Relaxed surfaces of TeCd30Hg4 (P1)

Miller indices refer to the conventional cell with roughly a = 5.1 Å, b = 5.1 Å, c = 34.8 Å, alpha = 90.0°, beta = 90.0°, gamma = 120.0°. A slab's termination, or an adsorbate's site, needn't be the most stable one. Unless it was free, the lattice is the bulk crystal's, which may come from another functional.

A (001) slab (30 Cd, 4 Hg and 1 Te atoms), relaxed in r2SCAN+rVV10 with the first 24 atoms held:
35
Lattice="5.0806 0 0 2.5475 4.4122 0 0 0 46.6279" pbc="T T F"
Cd 2.779 1.35 13.23
Cd 5.331 2.818 13.176
Cd 2.785 4.283 13.233
Cd 1.929 2.813 15.998
Cd 4.462 1.351 16.064
Cd 4.476 4.293 16.065
Cd 2.772 4.283 18.841
Hg 5.307 2.811 18.893
Cd 2.768 1.339 19.075
Cd 4.46 1.34 21.828
Cd 1.925 2.828 21.798
Cd 4.452 4.291 21.819
Cd 5.308 2.823 24.563
Hg 2.769 1.352 24.688
Cd 2.773 4.295 24.835
Cd 4.46 1.364 27.578
Cd 1.918 2.824 27.598
Cd 4.471 4.296 27.57
Cd 2.766 1.368 30.401
Cd 5.317 2.83 30.431
Cd 2.765 4.297 30.413
Cd 4.446 4.306 33.128
Cd 4.456 1.377 33.19
Cd 1.889 2.854 33.426
Hg 2.787 4.292 7.43
Cd 2.782 1.349 7.586
Cd 5.324 2.821 7.611
Cd 4.474 1.344 10.411
Cd 1.938 2.82 10.392
Cd 4.475 4.29 10.413
Cd 2.871 1.278 35.915
Hg 2.902 4.226 36.116
Cd 5.426 2.756 36.618
Cd 3.698 1.322 38.93
Te 6.264 2.819 39.48
